Relaxed surfaces of Cu3Al (Pmmn)

Miller indices refer to the conventional cell with roughly a = 4.2 Å, b = 5.1 Å, c = 4.5 Å. A slab's termination, or an adsorbate's site, needn't be the most stable one. Unless it was free, the lattice is the bulk crystal's, which may come from another functional.

A (001) slab (6 Al and 18 Cu atoms), relaxed in r2SCAN:
24
Lattice="4.1894 0 0 0 5.1192 0 0 0 26.1555" pbc="T T F"
Cu 1.047 0.012 7.219
Cu 1.047 2.547 7.219
Cu 3.142 1.28 7.806
Al 3.142 3.839 7.763
Al 1.047 1.28 9.355
Cu 1.047 3.839 9.396
Cu 3.142 0 10.093
Cu 3.142 2.56 10.093
Cu 1.047 2.56 11.583
Cu 1.047 5.118 11.583
Cu 3.142 1.28 12.322
Al 3.142 3.839 12.333
Al 1.047 1.28 13.822
Cu 1.047 3.839 13.833
Cu 3.142 0.001 14.573
Cu 3.142 2.559 14.573
Cu 1.047 0 16.062
Cu 1.047 2.559 16.062
Cu 3.142 1.28 16.76
Al 3.142 3.839 16.801
Cu 1.047 3.839 18.349
Al 1.047 1.28 18.393
Cu 3.142 2.572 18.937
Cu 3.142 5.107 18.937

A (001) slab (6 Al and 18 Cu atoms), relaxed in r2SCAN:
24
Lattice="4.1894 0 0 0 5.1192 0 0 0 26.1505" pbc="T T F"
Al 1.047 1.28 7.184
Cu 1.047 3.839 7.245
Cu 3.142 0.009 7.822
Cu 3.142 2.551 7.822
Cu 1.047 0.001 9.378
Cu 1.047 2.559 9.378
Cu 3.142 1.28 10.074
Al 3.142 3.839 10.086
Al 1.047 1.28 11.595
Cu 1.047 3.839 11.597
Cu 3.142 0.007 12.333
Cu 3.142 2.553 12.333
Cu 1.047 2.566 13.817
Cu 1.047 5.113 13.817
Cu 3.142 1.28 14.553
Al 3.142 3.839 14.556
Al 1.047 1.28 16.064
Cu 1.047 3.839 16.077
Cu 3.142 2.561 16.773
Cu 3.142 5.118 16.773
Cu 1.047 2.568 18.328
Cu 1.047 5.11 18.328
Cu 3.142 1.28 18.905
Al 3.142 3.839 18.967

A (100) slab (6 Al and 18 Cu atoms), relaxed in r2SCAN:
24
Lattice="4.4924 0 0 0 5.1192 0 0 0 24.6134" pbc="T T F"
Al 0.716 3.839 6.988
Cu 0.725 1.28 7.085
Cu 2.974 2.561 7.087
Cu 2.974 5.118 7.087
Al 3.748 1.28 9.163
Cu 1.508 2.573 9.16
Cu 3.756 3.839 9.187
Cu 1.508 5.106 9.16
Cu 2.976 0.005 11.258
Cu 0.747 1.28 11.251
Cu 2.976 2.555 11.258
Al 0.735 3.839 11.267
Al 3.757 1.28 13.347
Cu 1.517 2.564 13.355
Cu 3.745 3.839 13.363
Cu 1.517 5.114 13.355
Cu 0.736 1.28 15.426
Cu 2.985 0.013 15.454
Cu 2.985 2.546 15.454
Al 0.744 3.839 15.451
Cu 1.519 0.001 17.526
Cu 1.519 2.558 17.526
Cu 3.767 3.839 17.529
Al 3.777 1.28 17.625

A (021) slab (10 Al and 30 Cu atoms), relaxed in r2SCAN:
40
Lattice="4.1894 0 0 0 10.3408 0 0 0 23.7744" pbc="T T F"
Cu 3.142 0.015 7.167
Cu 3.142 2.633 7.2
Al 3.142 5.223 7.156
Cu 3.142 7.8 7.19
Al 1.047 1.336 7.662
Cu 1.047 3.916 7.742
Cu 1.047 6.526 7.769
Cu 1.047 9.086 7.772
Cu 3.142 1.342 9.318
Cu 3.142 3.912 9.33
Al 3.142 9.088 9.3
Cu 3.142 6.509 9.36
Cu 1.047 0.069 10.015
Cu 1.047 2.611 10
Al 1.047 5.208 9.993
Cu 1.047 7.797 10.029
Cu 3.142 0.038 11.522
Al 3.142 2.609 11.522
Cu 3.142 5.217 11.539
Cu 3.142 7.796 11.537
Cu 1.047 3.914 12.237
Cu 1.047 6.493 12.236
Cu 1.047 1.331 12.252
Al 1.047 9.101 12.252
Cu 3.142 3.913 13.746
Cu 3.142 1.3 13.76
Al 3.142 6.502 13.782
Cu 3.142 9.099 13.775
Cu 1.047 5.201 14.414
Cu 1.047 7.797 14.444
Cu 1.047 0.027 14.456
Al 1.047 2.622 14.474
Cu 3.142 2.624 16.002
Cu 3.142 5.184 16.005
Cu 3.142 7.794 16.033
Al 3.142 0.034 16.113
Cu 1.047 1.354 16.607
Cu 1.047 3.91 16.585
Al 1.047 6.487 16.618
Cu 1.047 9.077 16.574

A (102) slab (12 Al and 36 Cu atoms), relaxed in r2SCAN:
48
Lattice="5.1192 0 0 0 9.5071 0 0 0 24.3632" pbc="T T F"
Al 1.28 8.985 7.105
Cu 3.839 8.961 7.136
Cu 0 4.199 7.18
Cu 2.56 4.199 7.18
Al 3.839 6.38 7.348
Cu 2.571 1.627 7.411
Cu 5.107 1.627 7.411
Cu 1.28 6.379 7.406
Al 1.28 3.08 9.045
Cu 3.839 3.112 9.047
Cu 0.001 7.861 9.051
Cu 2.559 7.861 9.051
Al 3.839 0.573 9.385
Cu 0.002 5.336 9.406
Cu 2.558 5.336 9.406
Cu 1.28 0.548 9.454
Cu 2.568 2.058 11.044
Cu 5.11 2.058 11.044
Al 1.28 6.822 11.041
Cu 3.839 6.819 11.014
Cu 1.28 4.253 11.348
Al 3.839 4.26 11.359
Cu 2.562 9.013 11.363
Cu 5.117 9.013 11.363
Al 1.28 1.002 13.004
Cu 3.839 1.009 13.015
Cu 0.002 5.756 13.001
Cu 2.557 5.756 13.001
Cu 0.009 3.204 13.319
Cu 2.551 3.204 13.319
Cu 1.28 7.949 13.349
Al 3.839 7.946 13.322
Cu 3.839 4.714 14.909
Al 1.28 4.688 14.979
Cu 2.561 9.433 14.957
Cu 5.117 9.433 14.957
Cu 1.28 2.149 15.317
Al 3.839 2.181 15.318
Cu 2.56 6.908 15.312
Cu 5.118 6.908 15.312
Cu 0.012 3.634 16.953
Cu 2.548 3.634 16.953
Al 1.28 8.388 17.015
Cu 3.839 8.39 16.957
Cu 0 1.063 17.183
Cu 2.56 1.063 17.183
Cu 1.28 5.807 17.227
Al 3.839 5.783 17.258

A (121) slab (12 Al and 36 Cu atoms), relaxed in r2SCAN:
48
Lattice="6.1427 0 0 -0.4283 7.9847 0 0 0 24.312" pbc="T T F"
Cu 1.026 0.857 7.144
Al 5.51 2.835 7.071
Cu 3.89 4.83 7.155
Cu 2.26 6.815 7.167
Al -0.248 6.46 7.339
Cu 4.681 0.481 7.421
Cu 3.019 2.474 7.395
Cu 1.378 4.458 7.405
Al 2.704 0.541 9.015
Cu 1.037 2.539 9.025
Cu 5.561 4.518 9.043
Cu 3.92 6.525 9.028
Cu 0.164 0.134 9.401
Cu 4.683 2.128 9.418
Al 3.015 4.113 9.373
Cu 1.378 6.124 9.418
Cu 4.322 0.195 11.01
Cu 2.687 2.177 11.008
Cu 1.041 4.176 11.009
Al 5.539 6.177 11.011
Al 0.176 1.797 11.34
Cu 3.026 5.785 11.327
Cu 1.396 7.776 11.345
Cu 4.672 3.794 11.353
Cu 4.328 1.839 12.959
Al 2.682 3.836 12.972
Cu 1.033 5.842 12.967
Cu 5.546 7.833 12.985
Cu 1.816 1.457 13.303
Cu 0.17 3.456 13.304
Cu 4.677 5.439 13.302
Al 3.032 7.441 13.301
Al 5.985 1.521 14.939
Cu 4.317 3.505 14.894
Cu 2.694 5.499 14.911
Cu 1.051 7.494 14.894
Cu 3.438 1.115 15.269
Cu 1.821 3.095 15.287
Al 0.153 5.092 15.297
Cu 4.651 7.093 15.284
Cu 1.479 1.176 16.907
Cu -0.162 3.159 16.917
Cu 4.319 5.152 16.891
Al 2.677 7.158 16.973
Cu 0.169 6.803 17.145
Cu 5.11 0.803 17.157
Al 3.49 2.798 17.241
Cu 1.831 4.776 17.168
